Relaxed structures from a DFT study of interstitial C near the interface of SiO2 on the polar faces of 4H-SiC

They can include metastable forms and reference structures, such as a clean host or a free molecule. Learned potentials proposed many of the starting structures, and made any amorphous part.

A periodic cell (C92H8O63Si120, charge +2), relaxed in r2SCAN:
283
Lattice="11.0972 0 0 -0.4268 11.089 0 -0.8096 0.6209 25.9901" pbc="T T T"
C 4.05 4.659 0.502
C 3.165 7.638 0.61
C 10.839 0.119 0.739
C 7.954 1.053 0.73
C 4.924 1.694 0.66
C 1.882 2.395 0.739
C 0.955 5.308 0.707
C 6.16 6.856 0.681
C 8.271 9.027 0.675
C 2.301 10.561 0.712
C 10.004 3.058 0.772
C 7.033 3.895 0.762
C 9.176 6.076 0.795
C 0.18 8.293 0.78
C 5.38 9.703 0.778
Si 3.606 2.945 1.24
Si 2.732 5.849 1.171
Si 5.732 5.117 1.294
Si 1.883 8.821 1.34
Si 7.164 10.358 1.319
Si 4.34 0.087 1.371
Si 1.437 0.679 1.358
Si 6.595 2.197 1.365
Si 0.597 3.588 1.376
Si 8.735 4.328 1.385
Si -0.234 6.589 1.427
Si 7.855 7.316 1.353
Si 4.853 7.962 1.37
Si 9.998 9.507 1.37
Si 9.64 1.384 1.496
C 2.743 5.847 3.116
C 1.467 0.67 3.235
C 6.595 2.158 3.234
C 3.614 2.906 3.158
C 0.614 3.613 3.249
C 5.725 5.113 3.187
C 7.872 7.322 3.223
C 4.874 8.066 3.213
C 1.901 8.809 3.215
C 9.997 9.524 3.243
C 7.032 10.314 3.187
C 4.042 11.025 3.209
C 9.601 1.392 3.322
C 8.733 4.361 3.252
C -0.227 6.576 3.275
Si 2.33 4.13 3.828
Si 4.439 6.326 3.837
Si 6.595 8.562 3.845
Si 6.174 0.443 3.863
Si 3.172 1.191 3.855
Si 0.21 1.903 3.92
Si 8.301 2.641 3.897
Si 5.305 3.392 3.851
Si 10.441 4.848 3.892
Si 7.437 5.594 3.859
Si 1.488 7.073 3.853
Si 9.582 7.806 3.89
Si 3.595 9.299 3.865
Si 0.616 10.031 3.878
Si 8.741 10.759 3.908
C 6.167 0.418 5.742
C 3.185 1.171 5.745
C 5.311 3.383 5.74
C 2.34 4.128 5.729
C 7.44 5.598 5.741
C 4.451 6.343 5.726
C 1.491 7.076 5.74
C 6.587 8.567 5.729
C 3.606 9.306 5.746
C 0.201 1.899 5.786
C 8.297 2.635 5.767
C 10.441 4.852 5.764
C 9.582 7.81 5.763
C 0.619 10.032 5.764
C 8.722 10.757 5.774
Si 1.479 0.669 6.407
Si 9.579 1.4 6.394
Si 6.585 2.141 6.384
Si 3.611 2.896 6.391
Si 0.637 3.632 6.388
Si 8.727 4.365 6.381
Si 5.729 5.112 6.37
Si 2.757 5.846 6.39
Si -0.219 6.58 6.378
Si 7.864 7.328 6.371
Si 4.882 8.068 6.378
Si 1.904 8.799 6.394
Si 10.01 9.532 6.406
Si 7.013 10.279 6.402
Si 4.036 11.026 6.395
C 8.729 4.361 8.249
C 5.725 5.114 8.245
C -0.214 6.585 8.247
C 7.861 7.336 8.238
C 1.48 0.673 8.288
C 9.577 1.394 8.258
C 6.58 2.129 8.259
C 3.612 2.887 8.282
C 0.643 3.631 8.258
C 2.757 5.845 8.279
C 4.885 8.067 8.264
C 1.907 8.8 8.276
C 10.011 9.539 8.281
C 7.013 10.283 8.284
C 4.034 11.023 8.283
Si 6.992 3.861 8.848
Si 9.161 6.117 8.838
Si 7.873 0.921 8.924
Si 4.882 1.654 8.946
Si 1.908 2.404 8.931
Si 10.038 3.11 8.86
Si 4.032 4.611 8.926
Si 1.051 5.35 8.92
Si 6.163 6.834 8.899
Si 3.187 7.568 8.925
Si 0.197 8.304 8.91
Si 8.296 9.049 8.913
Si 5.308 9.786 8.93
Si 2.331 10.525 8.922
Si -0.664 11.269 8.916
C 10.05 3.098 10.717
C 6.983 3.85 10.695
C 9.161 6.123 10.683
C 7.877 0.924 10.83
C 1.907 2.412 10.832
C 4.037 4.612 10.829
C 1.051 5.347 10.825
C 6.166 6.832 10.792
C 3.192 7.57 10.827
C 0.193 8.299 10.797
C 8.295 9.048 10.804
C 5.309 9.785 10.83
C 2.327 10.526 10.806
C -0.668 11.277 10.803
C 4.88 1.652 10.87
Si 8.731 4.357 11.117
Si 1.472 0.678 11.418
Si 5.77 5.094 11.405
Si -0.258 6.565 11.412
Si 7.881 7.302 11.405
Si 1.896 8.801 11.431
Si 10.013 9.546 11.41
Si 9.586 1.429 11.463
Si 6.605 2.164 11.464
Si 3.6 2.903 11.508
Si 0.603 3.626 11.466
Si 2.764 5.846 11.467
Si 4.901 8.061 11.477
Si 7.019 10.282 11.454
Si 4.021 10.999 11.488
C 8.737 4.341 12.84
C 1.477 0.679 13.274
C 5.814 5.081 13.286
C -0.286 6.537 13.314
C 7.9 7.274 13.301
C 1.878 8.797 13.307
C 10.015 9.561 13.279
C 7.019 10.281 13.344
C 9.583 1.455 13.438
C 6.619 2.174 13.398
C 0.565 3.63 13.416
C 2.783 5.86 13.374
C 4.919 8.053 13.419
C 4.018 10.979 13.409
C 3.584 2.921 13.468
Si 7.636 5.44 13.817
Si 8.355 2.881 13.898
Si 10.195 4.796 13.867
Si 4.553 6.297 13.943
Si 1.42 7.073 13.914
Si 9.595 7.818 13.868
Si 0.617 10.047 13.896
Si 8.729 10.782 13.944
Si 6.164 0.426 13.979
Si 3.165 1.149 13.97
Si 0.224 1.879 13.994
Si 5.347 3.411 13.975
Si 6.661 8.528 13.982
Si 3.558 9.214 14.044
Si 2.248 4.194 14.052
C 8.72 4.409 15.165
H 1.262 7.148 15.362
O 9.537 7.955 15.501
O 0.673 10.219 15.544
O 6.027 0.42 15.601
O 2.964 1.035 15.606
O 5.508 3.612 15.612
O 4.787 6.157 15.578
O 6.983 8.572 15.619
O 8.731 10.53 15.58
O 0.431 1.673 15.657
O 2.002 4.468 15.674
O 3.343 8.93 15.667
Si 8.484 9.018 16.147
Si 1.531 0.558 16.215
H 8.702 4.453 16.25
Si 5.185 4.901 16.537
H 10.416 1.771 17.044
Si 2.406 5.112 17.111
O 2.457 6.729 17.119
Si 3.069 8.232 17.116
Si 6.219 0.743 17.153
O 7.433 1.796 17.292
O 3.885 4.543 17.436
O 6.274 5.269 17.673
O 8.744 8.975 17.721
O 1.638 0.428 17.824
O 4.891 1.417 17.822
O 10.022 1.55 17.902
O 4.502 8.212 17.862
O 6.086 10.41 17.898
O 2.044 9.085 18.043
Si 8.613 2.165 18.331
O 1.503 4.559 18.339
O 8.72 3.78 18.509
O 8.956 6.485 18.688
Si 5.593 9.069 18.659
Si 8.39 7.983 18.94
Si 1.429 10.308 18.889
O 6.776 8.056 19.068
Si 4.564 2.227 19.186
O 3 2.583 19.323
Si 5.89 5.04 19.268
O 5.51 3.476 19.461
Si 8.706 5.082 19.471
O 0.041 10.007 19.636
O 8.18 1.434 19.72
Si 1.879 3.689 19.662
H 4.832 5.924 19.747
O 7.24 5.239 20.143
O 4.921 9.585 20.058
O 2.478 10.637 20.135
O 0.527 2.976 20.209
O 9.037 8.57 20.293
O 4.946 1.175 20.386
O 9.81 4.872 20.631
Si 4.008 10.77 20.583
Si 10.085 9.675 20.809
O 2.426 4.639 20.892
Si 8.704 1.164 21.205
Si -0.523 3.604 21.282
O 9.265 10.982 21.309
O 9.502 2.478 21.713
O 1.046 6.695 21.754
O 7.342 0.892 22.106
O -0.221 9.031 22.075
Si 1.635 5.237 22.175
O 4.399 10.685 22.29
O 0.388 4.217 22.503
Si 0.17 7.625 22.74
H 3.74 10.353 22.948
Si 5.702 11.638 23.072
O 9.934 6.8 23.184
O 2.51 5.511 23.517
O 5.268 1.713 23.697
O 8.795 4.472 24.098
O 1.107 7.881 24.059
O 3.931 8.223 24.248
O 2.332 10.077 24.209
O 2.661 1.55 24.308
O 9.745 2.045 24.297
O 4.075 3.686 24.269
O 5.048 5.996 24.299
O 6.647 8.273 24.258
O 8.696 10.391 24.311
O 6.159 10.684 24.262
O -0.011 11.256 24.304
Si 9.563 5.888 24.455
Si 3.654 5.167 24.606
Si 4.106 2.167 24.749
Si 2.41 8.525 24.743
Si 5.307 7.511 24.799
Si 7.314 9.678 24.808
Si 1.494 11.318 24.847
Si 9.623 11.643 24.864
Si 8.789 3.135 25.037
O 7.441 2.121 25.326
O -0.123 5.668 25.275
O 8.525 6.786 25.338
H 0.997 3.039 25.632
H 6.248 4.498 25.658
H -0.651 8.864 25.675
C 4.203 10.991 25.741

A periodic cell (C92H8O63Si120, charge +2), relaxed in r2SCAN:
283
Lattice="11.0972 0 0 -0.4268 11.089 0 -0.8096 0.6209 25.9901" pbc="T T T"
C 4.074 4.61 0.521
C 4.956 1.649 0.642
C 10.854 0.143 0.748
C 7.965 1.075 0.722
C 6.173 6.883 0.67
C 8.277 9.061 0.685
C 2.341 10.642 0.668
C 1.886 2.424 0.764
C 10.014 3.078 0.784
C 7.047 3.92 0.763
C 0.979 5.319 0.755
C 9.21 6.097 0.794
C 0.163 8.313 0.768
C 5.308 9.823 0.791
C 3.354 7.32 0.899
Si 3.641 2.872 1.26
Si 5.756 5.136 1.297
Si 7.895 7.351 1.345
Si 1.752 9.021 1.338
Si 7.054 10.362 1.276
Si 1.447 0.718 1.368
Si 6.612 2.205 1.355
Si 0.589 3.584 1.412
Si 8.748 4.346 1.388
Si 2.742 5.608 1.361
Si 9.962 9.543 1.375
Si 4.054 11.074 1.358
Si 9.633 1.393 1.494
Si -0.215 6.608 1.456
Si 5.089 8.127 1.46
C 1.481 0.678 3.243
C 6.606 2.168 3.233
C 3.629 2.898 3.176
C 5.742 5.124 3.191
C 2.759 5.801 3.217
C 7.89 7.334 3.224
C 1.932 8.81 3.181
C 10.009 9.536 3.248
C 7.046 10.328 3.189
C 4.045 11.046 3.227
C 9.608 1.402 3.323
C 0.623 3.616 3.276
C 8.746 4.376 3.255
C -0.208 6.587 3.292
C 4.905 8.075 3.269
Si 6.184 0.447 3.871
Si 3.196 1.182 3.872
Si 0.211 1.901 3.933
Si 8.308 2.65 3.9
Si 5.322 3.393 3.86
Si 2.339 4.089 3.892
Si 10.45 4.854 3.911
Si 7.453 5.606 3.866
Si 4.473 6.327 3.874
Si 1.5 7.071 3.868
Si 9.594 7.819 3.901
Si 6.636 8.592 3.878
Si 3.625 9.332 3.876
Si 0.619 10.047 3.885
Si 8.736 10.771 3.91
C 5.32 3.39 5.749
C 7.45 5.606 5.747
C 4.466 6.347 5.748
C 1.505 7.086 5.746
C 6.177 0.426 5.753
C 3.193 1.177 5.761
C 0.208 1.901 5.796
C 8.306 2.642 5.77
C 2.348 4.119 5.768
C 10.452 4.859 5.776
C 9.593 7.817 5.77
C 6.604 8.576 5.751
C 3.614 9.31 5.754
C 0.634 10.034 5.764
C 8.733 10.765 5.779
Si 1.49 0.676 6.418
Si 9.585 1.405 6.403
Si 6.595 2.147 6.394
Si 3.625 2.893 6.415
Si 0.64 3.631 6.41
Si 8.735 4.37 6.391
Si 5.743 5.115 6.387
Si 2.769 5.848 6.407
Si -0.209 6.587 6.389
Si 7.877 7.333 6.385
Si 4.894 8.075 6.393
Si 1.917 8.806 6.406
Si 10.017 9.54 6.412
Si 7.025 10.292 6.416
Si 4.046 11.034 6.406
C 7.869 7.34 8.247
C 1.484 0.677 8.295
C 9.582 1.4 8.264
C 6.588 2.135 8.266
C 3.621 2.89 8.298
C 0.646 3.634 8.272
C 8.736 4.366 8.256
C 5.734 5.119 8.255
C 2.764 5.849 8.289
C -0.206 6.59 8.253
C 4.892 8.073 8.272
C 1.913 8.805 8.282
C 10.019 9.544 8.284
C 7.021 10.29 8.293
C 4.041 11.028 8.29
Si 9.168 6.121 8.846
Si 7.88 0.927 8.935
Si 1.915 2.408 8.944
Si 10.042 3.114 8.872
Si 6.999 3.865 8.858
Si 4.04 4.615 8.938
Si 1.056 5.354 8.931
Si 6.17 6.839 8.909
Si 3.194 7.574 8.935
Si 0.203 8.309 8.917
Si 8.303 9.055 8.92
Si 5.315 9.792 8.939
Si 2.337 10.531 8.93
Si -0.659 11.275 8.924
Si 4.891 1.658 8.959
C 10.052 3.102 10.725
C 6.987 3.855 10.702
C 9.165 6.126 10.687
C 7.881 0.93 10.836
C 1.91 2.416 10.839
C 4.04 4.617 10.835
C 1.053 5.35 10.831
C 6.169 6.837 10.796
C 3.195 7.575 10.831
C 0.195 8.303 10.799
C 8.299 9.052 10.805
C 5.312 9.79 10.833
C 2.329 10.531 10.809
C -0.666 11.282 10.807
C 4.884 1.657 10.876
Si 8.734 4.361 11.126
Si 1.474 0.682 11.426
Si 5.774 5.1 11.412
Si -0.256 6.568 11.418
Si 7.884 7.306 11.409
Si 1.897 8.806 11.434
Si 10.016 9.55 11.415
Si 9.588 1.433 11.474
Si 6.608 2.17 11.472
Si 3.603 2.908 11.517
Si 0.605 3.629 11.476
Si 2.766 5.851 11.475
Si 4.903 8.067 11.482
Si 7.023 10.286 11.456
Si 4.023 11.003 11.492
C 8.738 4.345 12.847
C 1.476 0.684 13.277
C 5.815 5.086 13.289
C -0.286 6.54 13.314
C 7.9 7.277 13.299
C 1.875 8.802 13.302
C 10.016 9.566 13.279
C 7.021 10.284 13.337
C 9.583 1.459 13.444
C 6.619 2.18 13.4
C 0.564 3.632 13.421
C 2.781 5.864 13.375
C 4.917 8.059 13.417
C 4.016 10.984 13.403
C 3.583 2.927 13.469
Si 7.636 5.445 13.823
Si 8.354 2.885 13.906
Si 10.195 4.799 13.874
Si 4.551 6.303 13.943
Si 1.418 7.08 13.914
Si 9.595 7.822 13.866
Si 0.617 10.052 13.901
Si 8.728 10.785 13.946
Si 6.165 0.427 13.971
Si 3.165 1.153 13.97
Si 0.225 1.881 14.008
Si 5.345 3.416 13.981
Si 6.659 8.532 13.977
Si 3.552 9.221 14.042
Si 2.244 4.199 14.058
C 8.719 4.414 15.171
H 1.253 7.158 15.359
O 9.535 7.957 15.495
O 0.673 10.223 15.546
O 6.034 0.406 15.582
O 2.965 1.039 15.6
O 5.498 3.623 15.613
O 4.777 6.164 15.573
O 6.98 8.57 15.608
O 8.728 10.53 15.577
O 0.429 1.67 15.667
O 1.983 4.474 15.673
O 3.309 8.939 15.654
Si 8.478 9.018 16.139
Si 1.538 0.559 16.225
H 8.701 4.456 16.257
Si 5.168 4.911 16.539
Si 6.213 0.725 17.138
H 10.396 1.719 17.114
Si 2.38 5.124 17.113
O 2.409 6.739 17.11
Si 3.053 8.233 17.108
O 7.439 1.767 17.279
O 3.862 4.565 17.429
O 4.882 1.432 17.75
O 6.257 5.271 17.673
O 8.731 8.959 17.708
O 1.667 0.436 17.825
O 4.518 8.155 17.77
O 6.074 10.386 17.865
O 9.996 1.503 17.969
O 2.072 9.102 18.062
O 1.482 4.563 18.342
Si 8.58 2.139 18.357
O 8.702 3.758 18.499
Si 5.557 9.041 18.612
O 8.926 6.461 18.678
Si 8.352 7.96 18.911
Si 1.458 10.329 18.916
O 6.744 8.029 19.029
Si 4.538 2.197 19.136
O 2.964 2.545 19.247
Si 5.856 5.027 19.264
O 5.451 3.473 19.43
Si 8.673 5.059 19.462
Si 1.859 3.642 19.631
O 0.008 10.047 19.567
O 8.096 1.452 19.75
H 4.812 5.926 19.748
O 4.82 9.528 19.956
O 7.21 5.209 20.14
O 0.492 2.957 20.179
O 9 8.57 20.25
O 2.464 10.635 20.183
O 4.936 1.148 20.299
O 9.774 4.851 20.628
Si 4.032 10.742 20.637
Si 10.032 9.71 20.715
O 2.442 4.533 20.895
Si 8.616 1.162 21.238
Si -0.56 3.57 21.258
O 9.194 10.975 21.274
O 1.03 6.589 21.612
O 9.474 2.456 21.718
O -0.238 9.025 21.939
Si 1.616 5.157 22.134
O 7.313 0.941 22.204
O 4.521 10.621 22.194
O 0.356 4.172 22.485
Si 0.226 7.63 22.539
Si 5.587 11.517 23.032
O 10.073 6.845 23.218
O 2.452 5.423 23.513
O 1.381 8.049 23.631
O 5.13 1.527 23.81
O 2.401 10.515 23.936
O 8.874 4.534 24.126
O 4.079 8.532 24.175
Si 2.546 8.959 24.173
O 9.758 2.097 24.315
O 4.307 3.803 24.278
O 4.916 6.175 24.268
O 6.736 8.273 24.279
O 8.716 10.428 24.32
O 6.147 10.682 24.305
O -0.017 11.331 24.294
O 2.549 1.88 24.408
Si 9.667 5.932 24.472
Si 3.635 5.209 24.59
Si 4.099 2.297 24.742
Si 5.325 7.64 24.777
Si 7.329 9.725 24.814
Si 1.483 11.543 24.79
Si 10.041 0.602 24.866
Si 8.792 3.179 25.041
O 7.433 2.19 25.316
O -0.007 5.757 25.312
O 8.632 6.833 25.353
H 0.994 3.082 25.662
H 6.256 4.521 25.657
H -0.7 8.906 25.663
H 4.502 10.42 25.689
C 2.15 8.695 25.967

A periodic cell (C92H8O63Si120, charge +2), relaxed in r2SCAN:
283
Lattice="11.0972 0 0 -0.4268 11.089 0 -0.8096 0.6209 25.9901" pbc="T T T"
C 4.048 4.63 0.523
C 6.175 6.886 0.609
C 10.87 0.112 0.748
C 7.98 1.071 0.703
C 4.943 1.642 0.654
C 8.291 9.047 0.672
C 2.349 10.54 0.709
C 1.891 2.381 0.768
C 10.014 3.053 0.778
C 7.034 3.905 0.751
C 0.945 5.269 0.751
C 9.199 6.066 0.789
C 0.167 8.278 0.794
C 5.347 9.876 0.759
C 2.869 7.421 0.897
Si 6.609 2.19 1.345
Si 3.634 2.871 1.262
Si 5.743 5.139 1.274
Si 7.893 7.333 1.318
Si 7.087 10.364 1.267
Si 1.466 0.666 1.375
Si 0.586 3.538 1.415
Si 8.739 4.32 1.38
Si 2.687 5.607 1.358
Si 5.112 8.167 1.354
Si 1.753 8.939 1.439
Si 9.972 9.518 1.379
Si 4.05 11.062 1.369
Si 9.646 1.371 1.489
Si -0.235 6.573 1.457
C 6.604 2.154 3.224
C 3.623 2.888 3.176
C 8.739 4.357 3.248
C 5.735 5.117 3.171
C 2.744 5.792 3.213
C 7.879 7.318 3.202
C 4.868 8.065 3.18
C 7.043 10.316 3.178
C 4.041 11.033 3.233
C 1.478 0.659 3.252
C 9.606 1.384 3.32
C 0.619 3.598 3.278
C -0.218 6.567 3.294
C 1.898 8.808 3.263
C 10.002 9.521 3.253
Si 5.318 3.384 3.848
Si 4.461 6.32 3.841
Si 6.615 8.576 3.84
Si 6.18 0.435 3.866
Si 3.19 1.17 3.876
Si 0.208 1.884 3.935
Si 8.305 2.633 3.894
Si 2.334 4.077 3.891
Si 10.442 4.835 3.909
Si 7.446 5.592 3.852
Si 1.484 7.056 3.892
Si 9.582 7.804 3.896
Si 3.612 9.319 3.876
Si 0.6 10.042 3.916
Si 8.73 10.755 3.909
C 6.172 0.416 5.747
C 5.316 3.381 5.739
C 7.444 5.595 5.735
C 4.458 6.342 5.725
C 6.589 8.562 5.723
C 3.187 1.165 5.764
C 0.202 1.889 5.798
C 8.301 2.63 5.766
C 2.342 4.108 5.767
C 10.444 4.845 5.775
C 1.493 7.069 5.761
C 9.584 7.805 5.766
C 3.612 9.297 5.753
C 0.62 10.027 5.786
C 8.725 10.752 5.777
Si 1.484 0.668 6.426
Si 9.579 1.393 6.402
Si 6.59 2.137 6.388
Si 3.621 2.883 6.412
Si 0.634 3.62 6.409
Si 8.728 4.358 6.386
Si 5.736 5.108 6.373
Si 2.765 5.837 6.405
Si -0.221 6.574 6.392
Si 7.865 7.322 6.372
Si 4.887 8.063 6.385
Si 1.91 8.795 6.41
Si 10.006 9.528 6.418
Si 7.016 10.278 6.405
Si 4.042 11.023 6.405
C 5.728 5.111 8.245
C 7.861 7.332 8.237
C 1.48 0.67 8.3
C 9.577 1.391 8.263
C 6.582 2.126 8.261
C 3.617 2.882 8.295
C 0.642 3.626 8.271
C 8.729 4.357 8.251
C 2.761 5.841 8.287
C -0.214 6.581 8.254
C 4.888 8.063 8.266
C 1.909 8.797 8.284
C 10.011 9.534 8.287
C 7.014 10.278 8.286
C 4.037 11.019 8.288
Si 9.16 6.113 8.842
Si 7.874 0.917 8.929
Si 1.911 2.401 8.944
Si 10.036 3.106 8.87
Si 6.993 3.857 8.852
Si 4.036 4.607 8.935
Si 1.052 5.346 8.929
Si 6.165 6.83 8.903
Si 3.19 7.565 8.933
Si 0.197 8.301 8.918
Si 8.296 9.045 8.917
Si 5.31 9.783 8.935
Si 2.333 10.523 8.932
Si -0.665 11.267 8.925
Si 4.886 1.65 8.956
C 10.048 3.096 10.722
C 6.983 3.849 10.696
C 9.159 6.12 10.684
C 7.876 0.923 10.831
C 1.906 2.411 10.839
C 4.037 4.611 10.832
C 1.05 5.345 10.829
C 6.165 6.831 10.792
C 3.192 7.569 10.829
C 0.192 8.296 10.799
C 8.295 9.045 10.803
C 5.309 9.784 10.83
C 2.326 10.525 10.81
C -0.67 11.276 10.808
C 4.88 1.65 10.874
Si 8.729 4.356 11.123
Si 1.471 0.676 11.425
Si 5.77 5.094 11.408
Si -0.26 6.562 11.417
Si 7.88 7.3 11.407
Si 1.895 8.8 11.435
Si 10.012 9.544 11.414
Si 9.584 1.427 11.471
Si 6.605 2.164 11.468
Si 3.601 2.903 11.515
Si 0.601 3.623 11.475
Si 2.763 5.845 11.472
Si 4.901 8.061 11.479
Si 7.02 10.279 11.454
Si 4.021 10.998 11.492
C 8.735 4.341 12.844
C 1.474 0.679 13.276
C 5.813 5.083 13.284
C -0.289 6.536 13.313
C 7.898 7.273 13.299
C 1.874 8.798 13.303
C 10.014 9.561 13.279
C 7.02 10.28 13.335
C 9.581 1.455 13.441
C 6.617 2.178 13.396
C 0.562 3.628 13.42
C 2.78 5.861 13.372
C 4.916 8.056 13.415
C 4.017 10.981 13.405
C 3.581 2.923 13.469
Si 7.633 5.441 13.82
Si 8.352 2.881 13.902
Si 10.192 4.795 13.872
Si 4.55 6.301 13.939
Si 1.417 7.075 13.913
Si 9.593 7.818 13.867
Si 0.616 10.047 13.902
Si 8.726 10.781 13.944
Si 6.167 0.426 13.97
Si 3.164 1.15 13.969
Si 0.222 1.877 14.006
Si 5.345 3.414 13.978
Si 6.658 8.529 13.978
Si 3.552 9.218 14.043
Si 2.244 4.196 14.057
C 8.716 4.41 15.168
H 1.254 7.151 15.359
O 9.534 7.954 15.497
O 0.672 10.22 15.547
O 6.053 0.415 15.583
O 2.962 1.036 15.599
O 5.503 3.626 15.61
O 4.78 6.166 15.568
O 6.981 8.571 15.61
O 8.729 10.529 15.576
O 0.427 1.668 15.665
O 1.987 4.479 15.672
O 3.317 8.943 15.656
Si 8.48 9.018 16.142
Si 1.536 0.557 16.224
H 8.697 4.451 16.254
Si 5.176 4.916 16.535
Si 6.22 0.742 17.139
H 10.401 1.729 17.115
Si 2.388 5.132 17.109
O 2.422 6.748 17.11
Si 3.066 8.241 17.113
O 7.447 1.78 17.297
O 3.87 4.571 17.426
O 4.885 1.461 17.728
O 6.267 5.286 17.664
O 8.74 8.971 17.711
O 1.664 0.439 17.824
O 4.532 8.166 17.777
O 6.072 10.405 17.874
O 10.007 1.518 17.974
O 2.087 9.112 18.069
O 1.488 4.574 18.338
Si 8.594 2.154 18.37
O 8.717 3.775 18.507
Si 5.566 9.056 18.623
O 8.94 6.481 18.691
Si 8.369 7.982 18.926
Si 1.469 10.339 18.921
O 6.76 8.053 19.045
Si 4.549 2.22 19.119
O 2.975 2.563 19.252
Si 5.868 5.047 19.256
O 5.462 3.493 19.42
Si 8.686 5.077 19.469
Si 1.872 3.663 19.632
O 0.03 10.05 19.591
H 4.825 5.948 19.738
O 8.123 1.472 19.769
O 4.828 9.539 19.969
O 7.218 5.227 20.139
O 0.51 2.979 20.191
O 2.479 10.666 20.178
O 4.967 1.164 20.267
O 9.023 8.589 20.266
O 9.785 4.87 20.638
Si 4.047 10.77 20.627
Si 10.058 9.721 20.746
O 2.457 4.572 20.883
Si 8.644 1.182 21.257
Si -0.539 3.597 21.271
O 9.221 10.994 21.295
O 1.075 6.648 21.633
O 9.502 2.478 21.737
O -0.213 9.049 21.981
Si 1.645 5.202 22.128
O 7.337 0.963 22.223
O 4.516 10.68 22.188
O 0.386 4.217 22.485
Si 0.282 7.668 22.594
Si 5.611 11.522 23.041
O -0.967 6.857 23.25
O 2.493 5.483 23.499
O 1.438 8.084 23.697
O 4.259 8.402 23.842
O 5.177 1.513 23.875
O 8.915 4.497 24.102
Si 2.76 8.851 24.124
O 2.531 10.417 24.061
O 9.825 2.064 24.323
O 4.212 3.75 24.262
O 4.997 6.068 24.3
O 6.845 8.216 24.258
O 8.744 10.411 24.308
O 6.165 10.612 24.264
O 0.027 11.23 24.312
O 2.557 1.762 24.432
Si 9.7 5.898 24.464
Si 3.64 5.191 24.595
Si 5.417 7.573 24.686
Si 4.081 2.25 24.761
Si 7.367 9.693 24.795
Si 1.522 11.418 24.84
Si 9.663 11.65 24.866
Si 8.835 3.145 25.026
O 7.476 2.156 25.298
O 0.01 5.686 25.313
O 8.663 6.782 25.355
H 6.259 4.497 25.647
H 0.998 3.032 25.665
H -0.634 8.883 25.688
H 4.545 10.514 25.658
C 2.737 8.513 25.948
